Relaxed structures from a DFT study of interstitial Pt inside the layer in free-standing monolayer 2H-WSe2

They can include metastable forms and reference structures, such as a clean host or a free molecule. Learned potentials proposed many of the starting structures, and made any amorphous part.

A slab (PtSe72W36), relaxed in rev-vdW-DF2:
109
Lattice="19.8263 0 0 -9.9132 17.1701 0 0 0 19" pbc="T T F"
Se 16.335 2.62 7.473
Se 8.491 15.766 7.736
Se 0.18 2.012 7.777
Se -1.619 5.086 7.866
Se -8.095 16.109 7.905
Se 3.377 1.913 8.002
Se 13.159 1.892 7.995
Se 1.694 4.86 8.011
Se 14.791 4.99 8.006
Se 4.837 16.052 7.981
Se 6.633 1.911 8.082
Se 9.893 1.907 8.077
Se 4.978 4.79 8.095
Se 8.261 4.781 8.12
Se 11.539 4.797 8.097
Se 0.026 7.741 8.086
Se 3.32 7.664 8.12
Se 13.188 7.695 8.124
Se -3.322 7.767 8.074
Se -4.957 10.521 8.131
Se -1.649 10.539 8.122
Se 1.65 10.506 8.137
Se 11.572 10.463 8.146
Se 6.556 13.248 8.113
Se 9.96 13.211 8.09
Se -6.567 13.303 8.088
Se -0.008 13.347 8.121
Se 3.265 13.285 8.12
Se -3.289 13.35 8.111
Se -4.898 16.193 8.06
Se -1.649 16.203 8.091
Se 1.615 16.182 8.087
Pt 17.734 0.862 8.176
Se 6.613 7.629 8.151
Se 9.906 7.635 8.155
Se 8.255 10.449 8.157
Se 4.948 10.46 8.154
W -1.676 3.15 9.398
W 14.823 2.968 9.55
W -9.785 17.058 9.46
W 1.683 2.898 9.618
W 4.963 2.857 9.744
W 11.564 2.853 9.734
W -3.283 5.816 9.675
W 0 5.784 9.695
W 8.27 14.201 9.723
W -8.229 14.295 9.718
W 6.463 16.832 9.68
W 3.323 17.138 9.703
W -6.597 17.155 9.678
W 6.62 0.004 9.765
W 9.901 0.006 9.766
W 8.264 2.86 9.781
W 3.305 5.736 9.763
W 6.608 5.713 9.81
W 9.909 5.717 9.812
W 13.193 5.774 9.775
W -4.968 8.621 9.807
W -1.651 8.631 9.785
W 1.662 8.605 9.809
W 4.955 8.567 9.835
W 8.258 8.563 9.847
W 11.562 8.585 9.842
W -6.607 11.444 9.818
W 3.292 11.418 9.834
W 6.599 11.401 9.835
W 9.926 11.391 9.83
W -3.302 11.466 9.814
W -0.003 11.459 9.821
W -4.947 14.308 9.772
W -1.653 14.315 9.798
W 1.642 14.29 9.797
W 4.901 14.258 9.789
Se 16.545 1.881 11.031
Se -0.114 1.901 11.064
Se 13.303 1.929 11.33
Se -1.66 4.774 11.331
Se 14.908 4.759 11.344
Se -8.29 16.246 11.336
Se 8.323 16.195 11.258
Se 3.245 1.904 11.357
Se 6.595 1.907 11.449
Se 9.936 1.908 11.446
Se 1.615 4.732 11.37
Se -3.298 7.636 11.447
Se -0.007 7.622 11.449
Se 9.933 13.355 11.435
Se -4.981 16.242 11.42
Se 1.667 16.245 11.423
Se 4.93 4.742 11.454
Se 8.259 4.746 11.486
Se 11.584 4.738 11.455
Se 3.288 7.601 11.492
Se 6.601 7.598 11.518
Se 9.916 7.603 11.52
Se 13.23 7.629 11.503
Se -4.951 10.512 11.503
Se -1.656 10.505 11.498
Se 1.635 10.485 11.513
Se 4.946 10.467 11.524
Se 8.262 10.472 11.527
Se 11.58 10.489 11.525
Se 3.277 13.332 11.501
Se 6.613 13.348 11.463
Se -6.616 13.385 11.456
Se -3.312 13.381 11.483
Se -0.008 13.374 11.494
Se -1.654 16.234 11.463
Se 4.876 16.172 11.508

A slab (PtSe72W36, charge -1, net moment 1 μB), relaxed in rev-vdW-DF2:
109
Lattice="19.8263 0 0 -9.9132 17.1701 0 0 0 19" pbc="T T F"
Se 8.72 15.728 7.477
Se 16.316 2.449 7.554
Se 0.16 2.011 7.744
Se -1.65 4.992 7.84
Se -8.005 16.097 7.811
Se 3.393 1.905 7.949
Se 1.692 4.837 7.945
Se 4.778 16.182 7.948
Se 4.983 4.781 8.036
Se 14.781 4.895 8.017
Se -3.325 7.709 8.025
Se 0.012 7.704 8.011
Se 3.318 7.656 8.034
Se 1.643 10.509 8.047
Se 4.945 10.48 8.038
Se 10.038 13.191 7.964
Se -6.519 13.283 8.017
Se 6.558 13.314 7.979
Se -4.864 16.187 8.021
Pt 17.79 0.659 8.132
Se 6.644 1.906 8.056
Se 9.892 1.907 8.087
Se 13.129 1.881 8.051
Se 8.265 4.773 8.087
Se 11.538 4.78 8.085
Se 6.618 7.629 8.067
Se 9.916 7.626 8.096
Se 13.198 7.662 8.077
Se 11.598 10.446 8.068
Se -4.939 10.491 8.07
Se -1.649 10.518 8.057
Se 8.267 10.461 8.053
Se -3.269 13.341 8.062
Se 3.258 13.341 8.052
Se -0.009 13.354 8.073
Se -1.645 16.204 8.073
Se 1.587 16.209 8.076
W -1.686 3.06 9.395
W -9.704 17.028 9.352
W 8.32 14.215 9.537
W 1.694 2.882 9.562
W 14.839 2.911 9.616
W -3.292 5.774 9.65
W -0.005 5.752 9.628
W -8.187 14.29 9.624
W -6.571 17.144 9.63
W 16.128 0.014 9.709
W 4.966 2.857 9.699
W 3.304 5.734 9.69
W 6.602 5.727 9.749
W -1.651 8.604 9.717
W 1.661 8.6 9.717
W 4.957 8.587 9.734
W -6.589 11.427 9.748
W 0 11.447 9.749
W 3.298 11.432 9.727
W 6.599 11.442 9.702
W 9.942 11.405 9.727
W -4.926 14.293 9.723
W 4.927 14.328 9.686
W -3.29 17.168 9.742
W 9.878 -0.001 9.773
W 8.252 2.865 9.766
W 11.536 2.87 9.759
W 9.904 5.725 9.778
W 13.18 5.77 9.759
W -4.959 8.598 9.754
W 8.256 8.583 9.758
W 11.569 8.586 9.779
W -3.294 11.448 9.755
W -1.651 14.303 9.764
W 1.625 14.306 9.757
W 3.252 17.111 9.757
Se -0.077 1.837 11.008
Se 8.247 16.254 11.015
Se 16.547 1.987 11.208
Se 3.251 1.897 11.309
Se -1.644 4.748 11.283
Se 1.62 4.725 11.306
Se 14.888 4.772 11.346
Se 6.662 13.403 11.309
Se 9.928 13.389 11.309
Se -8.276 16.222 11.271
Se 6.578 1.909 11.422
Se 13.244 1.92 11.378
Se 4.923 4.758 11.393
Se 8.239 4.773 11.448
Se -3.288 7.617 11.396
Se 0.005 7.606 11.367
Se 3.296 7.618 11.398
Se 6.593 7.634 11.431
Se -4.944 10.495 11.442
Se -1.644 10.48 11.429
Se 1.657 10.483 11.419
Se 4.964 10.504 11.407
Se 8.25 10.515 11.41
Se 11.572 10.504 11.446
Se -0.002 13.341 11.445
Se 3.317 13.341 11.395
Se -6.609 13.367 11.387
Se -3.307 13.353 11.438
Se -4.979 16.222 11.382
Se 9.901 1.912 11.453
Se 11.564 4.771 11.452
Se 9.901 7.639 11.455
Se 13.227 7.645 11.46
Se 4.853 16.135 11.523
Se -1.678 16.21 11.451
Se 1.606 16.207 11.454

A slab (PtSe72W36, charge -2, net moment 2 μB), relaxed in rev-vdW-DF2:
109
Lattice="19.8263 0 0 -9.9132 17.1701 0 0 0 19" pbc="T T F"
Se 8.127 16.14 7.462
Se 9.892 1.907 7.628
Se 13.221 1.91 7.605
Se 8.231 4.752 7.644
Se 11.555 4.764 7.597
Se 14.883 4.755 7.608
Se -3.29 7.637 7.584
Se 0.014 7.615 7.649
Se 6.596 7.613 7.627
Se 9.903 7.625 7.596
Se 13.215 7.63 7.582
Se -4.944 10.502 7.583
Se -1.642 10.498 7.595
Se 1.652 10.483 7.604
Se 4.946 10.476 7.598
Se 8.264 10.495 7.603
Se 11.559 10.511 7.607
Se 3.292 13.348 7.587
Se 6.597 13.328 7.608
Se -3.31 13.375 7.649
Se -0.008 13.36 7.604
Se 1.633 16.216 7.6
Se 4.928 16.221 7.61
Se 6.558 1.898 7.732
Se 16.577 1.919 7.693
Se 4.921 4.73 7.732
Se -1.617 4.756 7.715
Se 3.302 7.604 7.665
Se -6.601 13.39 7.714
Se 9.95 13.397 7.691
Se -1.675 16.228 7.666
Se 1.656 4.746 7.763
Se -4.972 16.232 7.763
Se -8.228 16.244 7.946
Se 0.037 1.915 7.952
Se 3.218 1.859 8.043
W 13.185 0 9.284
W 8.274 2.857 9.343
W 11.566 2.862 9.285
W 14.852 2.854 9.307
W 6.61 5.737 9.342
W 9.91 5.722 9.286
W 13.215 5.722 9.267
W -3.328 5.769 9.293
W -4.949 8.589 9.257
W -1.657 8.605 9.286
W 1.653 8.611 9.319
W 4.961 8.601 9.307
W 8.261 8.586 9.284
W 11.563 8.584 9.267
W -6.581 11.403 9.292
W -3.29 11.433 9.286
W 3.3 11.448 9.278
W 6.592 11.419 9.282
W 9.898 11.436 9.304
W 0.006 11.45 9.281
W -1.629 14.297 9.319
W 1.652 14.304 9.279
W 4.929 14.293 9.273
W 8.2 14.335 9.303
W 9.583 16.968 9.311
W 6.602 17.105 9.305
W 0.017 17.167 9.309
W 0.022 5.782 9.406
W 3.296 5.762 9.414
W -4.894 14.299 9.405
W -3.274 17.145 9.415
W 5.006 2.89 9.478
W 18.138 2.92 9.468
W -8.227 14.249 9.464
W 1.636 3.094 9.676
W -6.414 17.042 9.675
Pt 1.266 0.732 10.941
Se 13.22 7.633 10.937
Se 9.949 1.906 10.991
Se 13.2 1.903 10.974
Se 16.449 1.864 11.023
Se 8.288 4.786 10.999
Se 11.572 4.777 10.957
Se 14.849 4.781 10.964
Se -1.733 4.914 11.046
Se 9.922 7.635 10.956
Se -3.324 7.67 10.965
Se -0.02 7.726 11.018
Se 3.321 7.717 11.024
Se 6.625 7.664 10.99
Se -4.933 10.457 10.964
Se -1.641 10.5 10.967
Se 1.655 10.524 10.976
Se 4.946 10.509 10.976
Se 8.248 10.481 10.972
Se 11.564 10.47 10.963
Se -6.525 13.213 11.045
Se -3.233 13.29 11.017
Se 0.029 13.341 10.977
Se 6.567 13.325 10.961
Se 9.84 13.314 11.019
Se 3.298 13.35 10.96
Se -1.569 16.188 11.025
Se 1.661 16.199 10.978
Se 4.911 16.194 10.962
Se 6.699 1.907 11.094
Se 5 4.848 11.093
Se 8.111 16.128 11.114
Se 1.663 5.023 11.226
Se -4.732 16.099 11.225
Se 3.483 2.011 11.29
Se -0.198 2.487 11.538
Se -7.861 15.756 11.534
